Relaxed structures: Fm-3m AcH2(111) on P-3m1 MgCl2(0001)

3 cells of AcH2(111) on 4 of MgCl2(0001), with [11-2] along [11-20]; the film is strained by +0.0% and +0.0% in the plane and +0.3% along its normal. The learned potential PET-MAD placed the film on the substrate, for up to three pairs of terminations. DFT then relaxed up to 6 Å on each side of the interface, with the rest of the substrate held and the rest of the film rigid, and the same atoms of each slab alone.

The interface (12 Ac, 32 Cl, 24 H and 16 Mg atoms), relaxed in r2SCAN+rVV10:
84
Lattice="7.2295 0 0 -3.6148 6.261 0 0 0 48" pbc="T T F"
Cl 1.804 1.04 6.876
Cl 5.419 1.04 6.876
Cl -0.004 4.17 6.876
Cl 3.611 4.17 6.876
Mg 1.801 3.126 8.254
Mg 5.416 3.126 8.254
Mg -0.007 6.256 8.254
Mg 3.608 6.256 8.254
Cl -0.005 2.082 9.618
Cl 3.61 2.082 9.618
Cl -1.812 5.213 9.618
Cl 1.802 5.213 9.618
Cl 1.807 1.044 12.712
Cl 5.422 1.044 12.712
Cl 0 4.174 12.712
Cl 3.615 4.174 12.712
Mg 0 0 14.078
Mg 3.615 0 14.078
Mg -1.807 3.13 14.078
Mg 1.807 3.13 14.078
Cl 0 2.087 15.444
Cl 3.615 2.087 15.444
Cl -1.807 5.218 15.444
Cl 1.807 5.218 15.444
Cl 1.807 1.044 18.556
Cl 5.422 1.044 18.556
Cl 0 4.174 18.556
Cl 3.615 4.174 18.556
Mg 0 0 19.922
Mg 3.615 0 19.922
Mg -1.807 3.13 19.922
Mg 1.807 3.13 19.922
Cl 0 2.087 21.288
Cl 3.615 2.087 21.288
Cl -1.807 5.218 21.288
Cl 1.807 5.218 21.288
Cl 1.832 1.084 24.256
Cl 5.457 1.056 24.252
Cl 0.02 4.2 24.253
Cl 3.633 4.206 24.256
Mg 0.014 0.033 25.629
Mg 3.638 0.027 25.612
Mg 1.837 3.15 25.629
Mg -1.774 3.166 25.603
Cl 0.024 2.122 27.004
Cl 3.695 2.111 26.971
Cl 1.806 5.212 26.999
Cl -1.806 5.285 26.98
H 6.271 0.269 29.671
H 2.599 2.345 29.716
H -0.949 4.395 29.702
Ac 1.442 0.233 30.512
Ac 5.036 2.331 30.505
Ac 1.444 4.443 30.514
H 0.23 2.336 31.233
H 3.851 4.419 31.249
H 3.842 0.255 31.25
H 1.441 0.253 32.939
H 5.051 2.341 32.933
H 1.438 4.424 32.948
Ac 3.849 0.252 33.81
Ac 0.232 2.339 33.799
Ac 3.849 4.426 33.809
H 6.258 0.252 34.674
H 2.644 2.339 34.674
H -0.971 4.426 34.674
H 3.849 0.252 36.382
H 0.234 2.339 36.382
H 3.848 4.426 36.382
Ac 6.26 0.255 37.171
Ac 2.645 2.342 37.171
Ac -0.97 4.429 37.171
H 1.436 0.256 38.052
H 5.05 2.343 38.052
H 1.436 4.43 38.052
H 6.253 0.262 39.726
H 2.638 2.348 39.726
H -0.977 4.435 39.726
Ac 1.437 0.262 40.538
Ac 5.052 2.349 40.538
Ac 1.437 4.436 40.538
H 3.845 0.261 41.295
H 0.23 2.348 41.295
H 3.845 4.435 41.295

The strained slab of Fm-3m AcH2(111) alone (12 Ac and 24 H atoms), relaxed in r2SCAN+rVV10:
36
Lattice="7.2295 0 0 -3.6148 6.261 0 0 0 25.6" pbc="T T F"
H 6.267 0.267 6.837
H 2.652 2.353 6.837
H -0.962 4.441 6.837
Ac 1.448 0.267 7.786
Ac 5.063 2.354 7.786
Ac 1.448 4.441 7.786
H 3.858 0.267 8.523
H 0.243 2.354 8.523
H 3.858 4.441 8.523
H 1.447 0.265 10.216
H 5.062 2.352 10.216
H 1.447 4.439 10.216
Ac 3.857 0.266 11.082
Ac 0.242 2.353 11.082
Ac 3.857 4.439 11.082
H 6.266 0.265 11.95
H 2.652 2.352 11.95
H -0.963 4.439 11.95
H 3.857 0.265 13.658
H 0.242 2.352 13.658
H 3.857 4.439 13.658
Ac 6.268 0.268 14.447
Ac 2.653 2.355 14.447
Ac -0.961 4.442 14.447
H 1.444 0.269 15.328
H 5.059 2.356 15.328
H 1.444 4.443 15.328
H 6.261 0.274 17.003
H 2.646 2.361 17.003
H -0.969 4.448 17.003
Ac 1.445 0.274 17.814
Ac 5.06 2.361 17.814
Ac 1.445 4.448 17.814
H 3.853 0.274 18.571
H 0.238 2.361 18.571
H 3.853 4.448 18.571
